Relaxed surfaces of Ba5Ru2O10 (P63/mmc)

Miller indices refer to the conventional cell with roughly a = 6.0 Å, c = 18.0 Å. A slab's termination, or an adsorbate's site, needn't be the most stable one. Unless it was free, the lattice is the bulk crystal's, which may come from another functional.

A (10-11) slab (60 Ba, 120 O and 24 Ru atoms), relaxed in r2SCAN with the first 98 atoms held:
204
Lattice="11.9354 0 0 2.9883 18.6235 0 0 0 30.7023" pbc="T T F"
Ba 2.981 16.977 12.116
Ba 8.949 16.977 12.116
Ba 2.979 4.83 12.194
Ba 8.947 4.83 12.194
O 5.964 5.191 12.167
O 11.931 5.191 12.167
O 4.365 14.488 12.229
O 7.567 14.485 12.228
O 10.332 14.488 12.229
O 13.535 14.485 12.228
O 2.984 11.992 12.251
O 8.951 11.992 12.251
Ba 5.966 11.934 12.454
Ba 11.933 11.934 12.454
O 2.979 7.158 12.867
O 8.947 7.158 12.867
Ba 5.961 2.383 13.281
Ba 11.928 2.383 13.281
O 2.975 2.324 13.483
O 8.943 2.324 13.483
Ba 2.98 9.487 13.54
Ba 8.947 9.487 13.54
O 4.583 18.452 13.506
O 7.348 18.455 13.507
O 10.55 18.452 13.506
O 13.315 18.455 13.507
O 5.963 9.126 13.568
O 11.931 9.126 13.568
Ba 5.966 15.963 13.619
Ba 11.934 15.963 13.619
Ba 5.96 6.413 14.445
Ba 11.928 6.413 14.445
Ru 2.976 0.587 14.556
Ru 8.943 0.587 14.556
Ba 2.98 13.424 14.678
Ba 8.947 13.424 14.678
O 1.594 4.423 14.834
O 4.36 4.42 14.833
O 7.562 4.423 14.834
O 10.327 4.42 14.833
O 5.963 13.715 14.894
O 11.931 13.715 14.894
O 4.653 11.187 15.038
O 7.274 11.186 15.04
O 10.621 11.187 15.038
O 13.241 11.186 15.04
Ru 2.976 3.222 15.318
Ru 8.943 3.222 15.318
Ru 5.963 9.659 15.385
Ru 11.93 9.659 15.385
O 2.979 15.752 15.351
O 8.947 15.752 15.351
O 1.665 1.695 15.662
O 4.285 1.694 15.664
O 7.632 1.695 15.662
O 10.253 1.694 15.664
O 5.964 17.79 15.808
O 11.931 17.79 15.808
O 1.376 8.458 15.869
O 4.579 8.461 15.869
O 7.344 8.458 15.869
O 10.546 8.461 15.869
Ba 2.979 18.081 16.024
Ba 8.947 18.081 16.024
Ru 5.963 12.294 16.146
Ru 11.93 12.294 16.146
Ba 2.978 6.468 16.257
Ba 8.946 6.468 16.257
O 2.975 3.755 17.134
O 8.943 3.755 17.134
Ba 5.96 15.541 17.083
Ba 11.928 15.541 17.083
Ba 5.959 3.394 17.162
Ba 11.926 3.394 17.162
O 5.963 10.557 17.219
O 11.931 10.557 17.219
O 4.579 13.05 17.195
O 10.546 13.05 17.195
O 7.344 13.052 17.196
O 13.312 13.052 17.196
Ba 2.977 10.498 17.421
Ba 8.945 10.498 17.421
O 5.959 5.723 17.835
O 11.927 5.723 17.835
Ba 2.973 0.947 18.248
Ba 8.94 0.947 18.248
O 5.955 0.889 18.451
O 11.922 0.889 18.451
O 2.975 7.69 18.535
O 8.942 7.69 18.535
Ba 5.959 8.051 18.508
Ba 11.927 8.051 18.508
O 4.36 17.019 18.475
O 7.562 17.017 18.473
O 10.327 17.019 18.475
O 13.53 17.017 18.473
Ba 2.978 14.528 18.586
Ba 8.946 14.528 18.586
O 7.445 1.419 8.539
O 10.43 1.377 8.52
O 5.904 3.798 8.533
O 1.333 1.139 8.602
O 4.612 1.221 8.61
Ba 2.949 3.491 8.633
Ba 8.968 3.638 8.577
O 11.996 3.702 8.562
O 2.998 10.523 8.578
O 8.94 10.522 8.579
Ba 9.564 17.731 8.61
Ba 14.217 17.665 8.575
Ba 11.937 10.749 8.75
O 11.952 8.399 8.84
Ba 5.966 10.999 8.885
Ba 2.595 7.882 9.206
Ba 9.322 7.9 9.251
Ru 11.908 1.983 9.533
Ru 5.977 2.085 9.53
O 11.892 17.183 9.611
O 7.352 5.96 9.831
O 1.472 5.707 9.924
O 10.507 5.744 9.897
O 4.542 5.937 9.861
O 2.939 15.227 9.949
O 8.989 15.219 9.946
Ba 11.921 14.701 9.951
Ba 5.974 14.94 9.957
O 4.368 12.645 10.082
O 7.564 12.64 10.083
O 10.293 12.598 10.096
O 13.574 12.601 10.094
Ru 11.939 4.603 10.342
Ru 5.956 4.753 10.285
Ru 2.994 11.102 10.36
Ru 8.941 11.101 10.362
O 11.732 0.42 10.711
O 1.302 3.001 10.742
O 4.651 3.136 10.692
O 10.583 3.083 10.715
O 7.31 3.203 10.658
O 4.448 9.911 10.749
O 7.492 9.902 10.749
O 6.117 0.536 10.758
O 1.651 9.897 10.897
O 10.288 9.897 10.897
Ba 3.009 0.738 11.048
Ba 8.929 0.913 11.031
Ru 2.998 13.733 11.151
Ru 8.933 13.732 11.153
O 6.047 16.917 11.161
Ba 5.952 7.828 11.331
Ba 11.949 7.796 11.359
Ba 8.927 5.086 19.343
Ba 2.981 5.053 19.371
O 5.88 14.587 19.541
Ru 2.994 17.773 19.549
Ru 8.928 17.772 19.551
Ba 11.945 11.968 19.671
Ba 5.93 12.143 19.654
O 7.287 2.984 19.805
O 10.585 2.983 19.805
O 2.822 12.345 19.945
O 1.446 2.978 19.954
O 4.49 2.972 19.953
O 1.629 9.679 20.043
O 4.289 9.744 20.012
O 10.291 9.799 19.987
O 7.636 9.88 19.961
O 9.142 12.461 19.991
Ru 5.943 1.779 20.342
Ru 11.932 1.779 20.34
Ru 2.982 8.128 20.418
Ru 8.935 8.278 20.36
O 1.373 0.24 20.62
O 4.57 0.237 20.62
O 7.298 0.281 20.608
O 10.579 0.282 20.606
Ba 5.952 16.564 20.745
O 4.395 6.942 20.841
O 10.368 7.138 20.806
O 7.467 7.173 20.779
O 2.938 16.285 20.756
O 8.988 16.277 20.754
Ba 11.941 16.803 20.752
O 1.585 6.923 20.872
O 11.97 14.322 21.091
Ru 2.962 10.797 21.172
Ru 8.966 10.898 21.169
Ba 6.338 5 21.488
Ba 11.546 4.98 21.459
Ba 2.971 1.882 21.817
O 8.926 4.482 21.861
Ba 8.935 2.132 21.953
O 5.94 2.359 22.124
O 11.933 2.358 22.123
O 8.88 9.179 22.14
Ba 11.907 9.243 22.125
Ba 5.99 9.389 22.07
O 4.326 11.661 22.092
O 7.606 11.741 22.101
Ba 2.363 13.774 22.092
Ba 9.645 13.84 22.127
O 3.034 9.083 22.169
O 10.445 11.504 22.181
O 13.429 11.462 22.163

A (0001) slab (40 Ba, 80 O and 16 Ru atoms), relaxed in r2SCAN with the first 84 atoms held:
136
Lattice="10.3338 0 0 0 11.9442 0 0 0 33.6913" pbc="T T F"
Ba 3.443 0 12.373
O 8.401 0 12.373
O 6.131 1.31 12.373
O 0.964 1.676 12.373
O 3.234 2.986 12.373
Ba 8.61 2.986 12.373
O 0.964 4.296 12.373
O 6.131 4.663 12.373
Ba 3.443 5.972 12.373
O 8.401 5.972 12.373
O 6.131 7.282 12.373
O 0.964 7.649 12.373
O 3.234 8.958 12.373
Ba 8.61 8.958 12.373
O 0.964 10.268 12.373
O 6.131 10.635 12.373
Ru 6.888 0 13.745
Ru 1.721 2.986 13.745
Ru 6.888 5.972 13.745
Ru 1.721 8.958 13.745
Ba 0 0 14.422
Ba 5.167 2.986 14.422
Ba 0 5.972 14.422
Ba 5.167 8.958 14.422
O 5.293 0 14.764
O 7.687 1.383 14.761
O 2.52 1.603 14.761
O 0.126 2.986 14.764
O 2.52 4.369 14.761
O 7.687 4.589 14.761
O 5.293 5.972 14.764
O 7.687 7.355 14.761
O 2.52 7.575 14.761
O 0.126 8.958 14.764
O 2.52 10.341 14.761
O 7.687 10.561 14.761
Ba 3.443 0 16.568
Ba 8.61 2.986 16.568
Ba 3.443 5.972 16.568
Ba 8.61 8.958 16.568
O 0 0 16.846
O 5.167 2.986 16.846
O 0 5.972 16.846
O 5.167 8.958 16.846
Ba 6.891 0 17.124
Ba 1.724 2.986 17.124
Ba 6.891 5.972 17.124
Ba 1.724 8.958 17.124
O 5.041 0 18.927
O 2.647 1.383 18.93
O 7.813 1.603 18.93
O 10.208 2.986 18.927
O 7.813 4.369 18.93
O 2.647 4.589 18.93
O 5.041 5.972 18.927
O 2.647 7.355 18.93
O 7.813 7.575 18.93
O 10.208 8.958 18.927
O 7.813 10.341 18.93
O 2.647 10.561 18.93
Ba 0 0 19.269
Ba 5.167 2.986 19.269
Ba 0 5.972 19.269
Ba 5.167 8.958 19.269
Ru 3.446 0 19.947
Ru 8.612 2.986 19.947
Ru 3.446 5.972 19.947
Ru 8.612 8.958 19.947
O 1.933 0 21.318
Ba 6.89 0 21.318
O 4.203 1.31 21.318
O 9.37 1.676 21.318
Ba 1.723 2.986 21.318
O 7.1 2.986 21.318
O 9.37 4.296 21.318
O 4.203 4.663 21.318
O 1.933 5.972 21.318
Ba 6.89 5.972 21.318
O 4.203 7.282 21.318
O 9.37 7.649 21.318
Ba 1.723 8.958 21.318
O 7.1 8.958 21.318
O 9.37 10.268 21.318
O 4.203 10.635 21.318
O 9.66 0.044 7.987
O 4.492 2.943 7.987
Ba 3.61 0.659 8.218
Ba 8.778 2.328 8.218
Ba 3.753 5.238 8.201
Ba 8.92 9.693 8.201
O 5.252 0.001 10.023
O 0.086 2.986 10.022
O 7.767 4.562 10.022
O 5.291 5.983 9.976
O 7.747 7.39 10.014
O 2.579 7.541 10.013
O 0.124 8.949 9.977
O 2.6 10.369 10.022
O 7.654 1.446 10.121
O 2.487 1.54 10.121
O 2.437 4.464 10.077
O 7.603 10.467 10.076
Ba 0.139 -0.001 10.452
Ba 5.306 2.987 10.452
Ba 10.319 6.025 10.454
Ba 5.152 8.906 10.454
Ru 6.937 5.975 10.926
Ru 1.77 8.956 10.926
Ru 1.697 3.002 10.998
Ru 6.864 11.928 10.998
Ru 3.47 5.956 22.693
Ru 8.636 8.974 22.693
Ru 3.396 0.003 22.766
Ru 8.563 2.984 22.766
Ba 0.015 0.053 23.238
Ba 5.181 2.934 23.238
Ba 10.195 5.971 23.24
Ba 5.028 8.96 23.24
O 2.73 4.495 23.615
O 2.679 7.418 23.57
O 7.846 7.513 23.57
O 7.897 10.436 23.615
O 5.043 0.011 23.715
O 2.587 1.418 23.677
O 7.755 1.569 23.678
O 10.21 2.977 23.714
O 7.734 4.397 23.669
O 5.081 5.973 23.669
O 10.248 8.958 23.669
O 2.567 10.534 23.67
Ba 1.414 3.721 25.49
Ba 6.724 6.631 25.474
Ba 1.556 8.3 25.473
Ba 6.581 11.21 25.49
O 0.674 6.016 25.704
O 5.842 8.915 25.704

A (10-12) slab (40 Ba, 80 O and 16 Ru atoms), relaxed in r2SCAN with the first 68 atoms held:
136
Lattice="5.9721 0 0 0 20.6612 0 0 0 32.4864" pbc="T T F"
Ba 2.986 17.462 12.374
O 1.676 1.777 12.604
O 4.296 1.777 12.604
Ru 2.986 3.344 12.573
Ba 0 6.65 12.652
O 1.603 4.624 12.757
O 4.369 4.624 12.757
Ba 2.986 9.852 12.794
Ba 0 20.182 12.794
O 0 9.492 12.856
O 1.603 15.018 12.866
O 4.369 15.018 12.866
O 2.986 19.949 13.074
Ba 0 12.488 13.261
O 2.986 12.593 13.443
Ru 2.986 0.968 13.946
O 2.986 7.753 14.006
O 0 18.083 14.006
Ru 2.986 14.537 14.067
O 2.986 2.913 14.569
Ba 0 3.018 14.751
O 2.986 16.218 14.938
O 1.603 0.488 15.146
O 4.369 0.488 15.146
Ba 2.986 5.654 15.218
O 0 6.013 15.156
Ba 0 15.985 15.219
O 1.603 10.881 15.255
O 4.369 10.881 15.255
Ba 0 8.856 15.36
Ru 2.986 12.161 15.439
O 1.676 13.728 15.409
O 4.296 13.728 15.409
Ba 2.986 18.705 15.638
Ba 0 20.046 16.848
Ru 0 5.928 17.048
O 1.31 4.362 17.078
O 4.663 4.362 17.078
Ba 2.986 9.234 17.127
O 1.383 7.208 17.231
O 4.589 7.208 17.231
Ba 2.986 2.105 17.268
O 2.986 12.077 17.33
Ba 0 12.436 17.268
O 1.383 17.602 17.34
O 4.589 17.602 17.34
O 0 1.872 17.548
Ba 2.986 15.072 17.736
O 0 15.177 17.917
Ru 0 3.553 18.42
O 2.986 0.006 18.48
O 0 10.337 18.48
Ru 0 17.121 18.541
O 0 5.497 19.044
Ba 2.986 5.602 19.225
O 0 18.802 19.412
O 1.383 3.072 19.62
O 4.589 3.072 19.62
O 2.986 8.597 19.631
Ba 0 8.238 19.692
O 1.383 13.466 19.729
O 4.589 13.466 19.729
Ba 2.986 18.569 19.693
Ba 2.986 11.44 19.834
Ru 0 14.746 19.913
O 1.31 16.312 19.883
O 4.663 16.312 19.883
Ba 0 0.628 20.112
Ba 2.986 3.976 8.031
Ba 0 14.631 7.987
O 1.311 19.94 8.222
O 4.661 19.94 8.222
O 2.986 6.413 8.307
Ru 0 0.81 8.365
O 1.332 2.079 8.354
O 4.641 2.079 8.354
O 1.402 12.532 8.422
O 4.57 12.532 8.422
Ba 2.986 17.827 8.512
Ba 0 7.259 8.577
O 0 17.311 8.571
O 0 10.062 8.954
Ba 2.986 10.231 9.022
Ru 0 19.014 9.406
Ru 0 11.984 9.547
O 2.986 15.904 9.96
O 0 0.382 10.184
Ba 2.986 0.555 10.238
O 0 5.614 10.208
O 0 13.749 10.363
O 2.986 3.43 10.649
O 1.376 18.587 10.645
O 4.596 18.587 10.645
O 1.409 8.43 10.714
O 4.563 8.43 10.714
Ba 2.986 13.573 10.749
Ba 0 3.24 10.83
Ba 2.986 6.285 10.801
O 1.325 11.229 10.94
O 4.647 11.229 10.94
Ru 0 9.658 10.968
Ba 0 16.193 11.21
Ba 2.986 1.896 21.276
O 1.661 6.86 21.546
O 4.311 6.86 21.546
Ru 2.986 8.432 21.518
Ba 0 4.517 21.737
Ba 0 11.805 21.686
Ba 2.986 14.849 21.656
O 1.577 9.66 21.773
O 4.395 9.66 21.773
O 0 14.66 21.837
O 1.61 20.164 21.841
O 4.362 20.164 21.841
O 2.986 4.34 22.123
Ba 0 17.535 22.248
O 2.986 12.476 22.278
O 2.986 17.707 22.302
O 0 2.186 22.526
Ru 2.986 6.105 22.939
Ru 2.986 19.737 23.08
Ba 0 7.858 23.465
O 2.986 8.028 23.533
O 2.986 0.779 23.915
Ba 2.986 10.831 23.909
Ba 0 0.262 23.974
O 1.584 5.558 24.065
O 4.388 5.558 24.065
O 1.655 16.011 24.133
O 4.318 16.011 24.133
Ru 2.986 17.28 24.122
O 0 11.676 24.179
O 1.675 18.811 24.265
O 4.297 18.811 24.265
Ba 2.986 3.458 24.499
Ba 0 14.114 24.455

A (11-24) slab (60 Ba, 120 O and 24 Ru atoms, net moment 0.4 μB), relaxed in r2SCAN with the first 88 atoms held:
204
Lattice="10.3338 0 0 0 21.5119 0 0 0 30.7009" pbc="T T F"
Ru 3.446 3.387 12.26
Ru 6.888 14.143 12.26
O 2.647 1.774 12.846
O 7.687 12.53 12.846
Ba 1.724 9.675 12.867
Ba 8.61 20.431 12.867
O 7.813 1.652 13.028
O 1.933 4.528 13.021
Ba 6.89 4.528 13.021
O 7.813 7.405 13.014
O 5.167 9.906 13.021
O 2.52 12.408 13.028
Ba 3.443 15.284 13.021
O 8.401 15.284 13.021
O 2.52 18.16 13.014
O 5.167 20.662 13.021
O 2.647 7.283 13.197
Ba 8.61 10.137 13.176
O 7.687 18.039 13.197
Ba 1.724 20.893 13.176
Ru 3.446 5.669 13.783
Ru 6.888 16.425 13.783
O 4.203 3.801 14.111
O 6.131 14.557 14.111
O 10.208 0.882 14.177
Ba 0 6.232 14.159
O 0.126 11.637 14.177
Ba 0 16.988 14.159
O 5.041 6.517 14.349
O 5.293 17.273 14.349
Ba 5.167 1.166 14.367
O 9.37 3.597 14.416
Ba 5.167 11.922 14.367
O 0.964 14.353 14.416
Ru 8.612 1.729 14.743
Ru 1.721 12.485 14.743
O 7.813 0.116 15.329
O 2.52 10.872 15.329
Ba 6.891 8.017 15.35
Ba 3.443 18.773 15.35
Ba 1.723 2.87 15.505
O 7.1 2.87 15.505
O 2.647 5.747 15.498
O 0 8.248 15.505
O 7.687 10.75 15.512
O 3.234 13.626 15.505
Ba 8.61 13.626 15.505
O 7.687 16.503 15.498
O 0 19.004 15.505
O 2.647 21.506 15.512
O 7.813 5.625 15.681
Ba 3.443 8.479 15.659
O 2.52 16.381 15.681
Ba 6.891 19.235 15.659
Ru 8.612 4.011 16.266
Ru 1.721 14.767 16.266
O 9.37 2.143 16.594
Ba 5.167 4.574 16.643
O 0.964 12.899 16.594
Ba 5.167 15.33 16.643
O 5.293 9.98 16.661
O 5.041 20.735 16.661
O 10.208 4.859 16.833
O 0.126 15.615 16.833
O 4.203 1.939 16.899
Ba 0 10.264 16.851
O 6.131 12.695 16.899
Ba 0 21.02 16.851
Ru 3.446 0.071 17.227
Ru 6.888 10.827 17.227
Ba 1.724 6.359 17.834
O 7.687 9.214 17.813
Ba 8.61 17.115 17.834
O 2.647 19.97 17.813
O 1.933 1.212 17.988
Ba 6.89 1.212 17.988
O 7.813 4.089 17.981
O 5.167 6.59 17.988
O 2.52 9.092 17.995
Ba 3.443 11.968 17.988
O 8.401 11.968 17.988
O 2.52 14.845 17.981
O 5.167 17.346 17.988
O 7.813 19.848 17.995
Ba 8.61 6.822 18.143
Ba 1.724 17.578 18.143
O 2.647 3.967 18.164
O 7.687 14.723 18.164
Ba 3.279 13.046 7.542
O 2.509 8.225 7.561
Ba 2.071 2.325 7.915
Ba 8.48 13.831 8.014
O 2.766 15.7 8.026
O 7.597 20.698 8.065
O 7.669 5.111 8.213
O 5.517 13.236 8.308
Ba 6.926 7.697 8.404
O 5.762 17.99 8.393
Ba 3.311 18.976 8.358
O 1.998 21.473 8.378
O 4.342 2.295 8.528
O 2.705 10.694 8.509
O 8.759 11.597 8.533
O 8.37 18.168 8.478
O 5.174 9.683 8.633
Ru 3.538 8.897 8.785
Ru 6.948 19.282 8.886
O 4.468 7.186 9.105
Ba 0.136 9.84 9.197
O 0.199 14.9 9.169
Ba 10.288 20.227 9.234
O 10.262 4.21 9.303
O 1.065 17.649 9.443
Ba 5.22 4.336 9.48
O 9.404 6.937 9.467
Ba 5.21 15.415 9.515
O 5.363 20.307 9.503
Ru 1.81 15.742 9.617
Ru 8.69 4.996 9.683
Ba 6.757 11.494 9.949
O 2.676 14.129 10.191
Ba 3.694 0.578 10.324
Ba 7.144 1 10.304
O 7.841 3.468 10.395
O 2.841 8.827 10.465
O 7.708 14.157 10.521
O 3.295 16.949 10.519
O 2.559 3.376 10.59
O 7.158 6.183 10.574
O 7.524 19.325 10.611
Ba 1.656 6.142 10.662
O 7.825 8.955 10.66
Ba 8.895 16.875 10.68
Ba 3.362 11.746 10.794
O 2.49 19.689 10.779
O 9.55 0.393 10.926
O 0.656 11.13 11.16
Ru 8.647 7.339 11.289
Ru 1.746 18.015 11.292
O 9.387 5.449 11.582
O 1.061 16.118 11.586
O 5.077 2.604 11.699
O 5.287 13.346 11.705
Ba 0.028 13.455 11.717
Ba 10.284 2.683 11.801
Ba 5.207 7.824 11.761
Ba 5.127 18.659 11.758
O 4.202 5.269 11.932
O 10.254 8.11 11.895
O 6.122 16.028 11.947
O 0.118 18.814 11.883
Ru 3.462 2.341 18.762
Ru 6.818 13.107 18.791
Ba 10.111 13.715 19.006
O 4.24 0.469 19.093
Ba 0.134 3.055 19.109
O 6.107 11.236 19.112
O 0.14 8.412 19.155
O 10.167 19.035 19.181
O 9.296 0.342 19.297
Ba 5.124 8.559 19.308
O 1.034 11.171 19.269
Ba 5.222 19.352 19.281
O 5.041 3.194 19.45
O 5.128 13.894 19.509
Ru 1.792 9.261 19.723
Ru 8.55 19.979 19.733
O 0.632 5.31 20.141
Ba 8.683 10.358 20.238
O 2.531 7.645 20.327
O 3.343 10.408 20.339
O 7.776 18.34 20.307
Ba 1.529 21.25 20.326
Ba 6.968 4.548 20.369
Ba 6.72 15.936 20.424
O 7.035 21.168 20.383
O 2.715 2.343 20.5
Ba 3.162 15.125 20.467
Ba 3.182 5.06 20.635
O 7.879 7.287 20.569
O 2.289 17.741 20.61
O 7.413 13.182 20.758
O 9.496 15.631 20.903
Ru 8.652 0.87 21.094
Ru 1.661 11.461 21.072
Ba 5.128 0.988 21.433
O 7.376 2.247 21.374
O 9.493 20.497 21.41
O 10.194 1.701 21.527
O 0.823 9.725 21.458
Ba 5.211 11.724 21.455
O 10.282 12.323 21.462
Ba 0.042 7.163 21.595
O 4.624 17.045 21.644
O 5.504 6.423 21.702
O 6.518 9.343 21.74
O 2.725 12.842 21.652
Ba 10.167 17.933 21.671
O 3.73 19.996 21.688
Ru 3.314 18.277 22.129
Ru 6.858 7.564 22.165
Ba 9.011 13.889 22.516
O 8.091 7.199 23.333
O 2.155 17.89 23.367

A (11-20) slab (40 Ba, 80 O and 16 Ru atoms), relaxed in r2SCAN with the first 56 atoms held:
136
Lattice="10.3338 0 0 0 17.8913 0 0 0 27.5246" pbc="T T F"
O 5.167 0 12.269
Ba 8.61 0.278 12.269
O 0.126 2.082 12.269
Ba 5.167 2.424 12.269
Ru 1.721 3.101 12.269
O 3.234 4.473 12.269
Ba 8.61 4.473 12.269
Ru 1.721 5.845 12.269
Ba 5.167 6.522 12.269
O 0.126 6.864 12.269
Ba 8.61 8.668 12.269
O 5.167 8.946 12.269
Ba 1.724 9.224 12.269
O 10.208 11.027 12.269
Ba 5.167 11.369 12.269
Ru 8.612 12.047 12.269
Ba 1.723 13.418 12.269
O 7.1 13.418 12.269
Ru 8.612 14.79 12.269
Ba 5.167 15.468 12.269
O 10.208 15.81 12.269
Ba 1.724 17.613 12.269
O 0.964 4.473 13.579
O 9.37 13.418 13.579
O 2.52 2.085 13.652
O 2.52 6.861 13.652
O 7.813 11.03 13.652
O 7.813 15.807 13.652
O 7.687 2.085 13.872
O 6.131 4.473 13.946
O 7.687 6.861 13.872
O 2.647 11.03 13.872
O 4.203 13.418 13.946
O 2.647 15.807 13.872
O 0 0 15.255
Ba 3.443 0.278 15.255
O 5.293 2.082 15.255
Ba 0 2.424 15.255
Ru 6.888 3.101 15.255
Ba 3.443 4.473 15.255
O 8.401 4.473 15.255
Ru 6.888 5.845 15.255
Ba 0 6.522 15.255
O 5.293 6.864 15.255
Ba 3.443 8.668 15.255
O 0 8.946 15.255
Ba 6.891 9.224 15.255
O 5.041 11.027 15.255
Ba 0 11.369 15.255
Ru 3.446 12.047 15.255
O 1.933 13.418 15.255
Ba 6.89 13.418 15.255
Ru 3.446 14.79 15.255
Ba 0 15.468 15.255
O 5.041 15.81 15.255
Ba 6.891 17.613 15.255
O 7.786 1.993 8.084
O 6.066 4.473 8.091
O 7.786 6.953 8.084
O 2.548 10.938 8.084
O 4.267 13.419 8.091
O 2.548 15.899 8.084
Ba 3.382 0.149 9.29
O 5.269 1.992 9.298
Ru 6.859 3.089 9.251
Ru 6.859 5.856 9.251
O 5.269 6.953 9.298
Ba 3.382 8.797 9.29
Ba 6.951 9.094 9.29
O 5.065 10.938 9.298
Ru 3.475 12.035 9.251
Ru 3.475 14.802 9.251
O 5.065 15.899 9.298
Ba 6.952 17.742 9.29
O 8.356 4.473 9.396
O 1.977 13.419 9.396
Ba 10.113 2.349 9.488
Ba 3.751 4.473 9.546
Ba 10.113 6.596 9.488
Ba 0.22 11.295 9.488
Ba 6.583 13.418 9.546
Ba 0.221 15.542 9.488
O 0 0 10.012
O 0 8.946 10.012
O 6.048 4.473 10.634
O 4.286 13.419 10.634
O 7.664 2.078 10.728
O 7.664 6.867 10.728
O 2.67 11.024 10.728
O 2.67 15.813 10.728
O 2.506 2.137 10.808
O 2.506 6.808 10.808
O 7.828 11.083 10.808
O 7.828 15.754 10.808
O 0.94 4.473 10.929
O 9.394 13.418 10.929
O 6.107 4.473 16.595
O 4.227 13.418 16.595
O 7.673 2.137 16.717
O 7.673 6.808 16.717
O 2.661 11.083 16.717
O 2.661 15.754 16.717
O 2.497 2.078 16.797
O 2.497 6.867 16.797
O 7.837 11.024 16.797
O 7.837 15.813 16.797
O 0.881 4.473 16.891
O 9.453 13.418 16.891
O 5.167 0 17.513
O 5.167 8.946 17.513
Ba 4.946 2.349 18.037
Ba 8.918 4.473 17.978
Ba 4.946 6.596 18.037
Ba 5.387 11.295 18.037
Ba 1.416 13.419 17.978
Ba 5.387 15.542 18.037
O 3.19 4.473 18.129
O 7.144 13.418 18.129
Ba 8.549 0.149 18.235
O 0.102 1.993 18.227
O 0.102 6.953 18.227
Ba 8.549 8.797 18.235
Ba 1.785 9.095 18.235
O 10.232 10.938 18.227
O 10.232 15.899 18.227
Ba 1.785 17.742 18.235
Ru 1.692 3.089 18.273
Ru 1.692 5.857 18.273
Ru 8.642 12.035 18.273
Ru 8.642 14.802 18.273
O 2.619 1.993 19.44
O 0.9 4.473 19.434
O 2.619 6.953 19.44
O 7.715 10.938 19.44
O 9.434 13.418 19.434
O 7.715 15.898 19.44

A (11-22) slab (40 Ba, 80 O and 16 Ru atoms), relaxed in r2SCAN with the first 58 atoms held:
136
Lattice="10.3338 0 0 0 18.8617 0 0 0 28.5492" pbc="T T F"
O 7.687 4.179 12.036
O 5.041 8.569 12.044
O 7.813 13.61 12.036
O 0.126 18 12.044
O 2.52 4.11 12.245
Ba 0 8.894 12.152
O 2.647 13.541 12.245
Ba 5.167 18.324 12.152
Ru 1.721 0.105 12.366
Ru 3.446 9.536 12.366
O 3.234 1.406 12.801
Ba 8.61 1.406 12.801
O 1.933 10.837 12.801
Ba 6.89 10.837 12.801
Ru 1.721 2.707 13.235
Ru 3.446 12.138 13.235
Ba 5.167 3.35 13.449
O 2.647 8.134 13.356
Ba 0 12.781 13.449
O 2.52 17.565 13.356
O 0.126 3.674 13.558
O 7.813 8.064 13.565
O 5.041 13.105 13.558
O 7.687 17.495 13.565
O 0.964 0.992 14.043
O 4.203 10.423 14.043
Ba 8.61 5.385 14.129
Ba 6.891 14.816 14.129
O 5.167 5.649 14.217
O 0 15.08 14.217
Ba 1.724 5.913 14.305
Ba 3.443 15.344 14.305
O 6.131 0.876 14.391
O 9.37 10.306 14.391
O 2.52 3.234 14.869
O 10.208 7.624 14.876
O 2.647 12.665 14.869
O 5.293 17.054 14.876
Ba 5.167 7.948 14.984
Ba 0 17.379 14.984
O 7.687 3.164 15.077
O 7.813 12.595 15.077
Ru 8.612 8.591 15.199
Ru 6.888 18.021 15.199
Ba 3.443 0.461 15.633
O 8.401 0.461 15.633
Ba 1.723 9.892 15.633
O 7.1 9.892 15.633
Ru 6.888 1.762 16.067
Ru 8.612 11.193 16.067
O 7.813 7.188 16.189
O 7.687 16.619 16.189
Ba 0 2.404 16.282
Ba 5.167 11.835 16.282
O 5.293 2.729 16.39
O 2.647 7.119 16.397
O 10.208 12.16 16.39
O 2.52 16.55 16.397
O 7.423 0.215 8.032
O 8.077 9.646 8.032
O 6.087 2.716 8.837
O 9.414 12.147 8.837
Ba 9.277 7.337 8.859
Ba 6.224 16.768 8.859
O 5.151 0.198 9.484
Ru 6.848 0.993 9.505
O 0.015 9.629 9.484
Ru 8.652 10.424 9.505
O 7.801 5.138 9.56
O 7.7 14.569 9.56
O 8.226 2.234 10.074
O 7.275 11.665 10.074
Ba 3.645 2.174 10.17
Ba 1.522 11.605 10.17
Ru 6.787 3.708 10.35
Ru 8.713 13.139 10.35
O 8.075 8.895 10.593
O 7.425 18.326 10.593
O 5.207 4.706 10.669
O 10.294 14.137 10.669
Ba 10.06 4.057 10.764
O 2.562 9.07 10.801
Ba 5.44 13.488 10.764
O 2.605 18.501 10.801
O 0.436 6.497 10.86
O 4.731 15.928 10.86
Ba 3.015 6.524 11.024
Ba 2.151 15.955 11.024
O 6.025 2.007 11.288
O 9.475 11.438 11.288
Ba 6.699 6.834 11.479
Ba 8.801 16.265 11.479
O 0.983 1.854 11.578
O 4.184 11.285 11.578
O 6.118 0.035 16.916
Ba 3.695 4.616 16.889
O 9.382 9.466 16.916
Ba 1.472 14.047 16.889
O 4.212 9.421 17.172
O 0.955 18.852 17.172
Ba 7.221 4.758 17.483
Ba 8.28 14.189 17.483
O 9.933 4.726 17.601
Ba 0.238 7.141 17.589
O 5.568 14.157 17.601
Ba 4.929 16.572 17.589
O 7.657 2.165 17.731
O 7.844 11.596 17.731
O 5.099 6.824 17.82
O 0.068 16.255 17.82
O 2.409 2.382 17.857
O 2.758 11.813 17.857
Ru 3.43 7.767 18.064
Ru 1.737 17.198 18.064
Ba 6.624 9.169 18.211
Ba 8.876 18.6 18.211
O 1.897 9.071 18.433
O 3.27 18.502 18.433
Ru 1.687 0.886 18.938
Ru 3.48 10.317 18.938
Ba 4.918 1.801 18.956
O 2.512 6.175 18.978
Ba 0.249 11.232 18.956
O 2.655 15.606 18.978
O 0.007 1.746 19.069
O 5.16 11.176 19.069
O 5.344 4.198 19.226
O 10.156 13.629 19.226
Ba 1.06 3.953 19.546
Ba 4.107 13.384 19.546
O 4.246 8.631 19.722
O 0.921 18.062 19.722
O 2.476 1.685 20.393
Ba 4.562 6.112 20.373
O 2.691 11.116 20.393
Ba 0.605 15.543 20.373
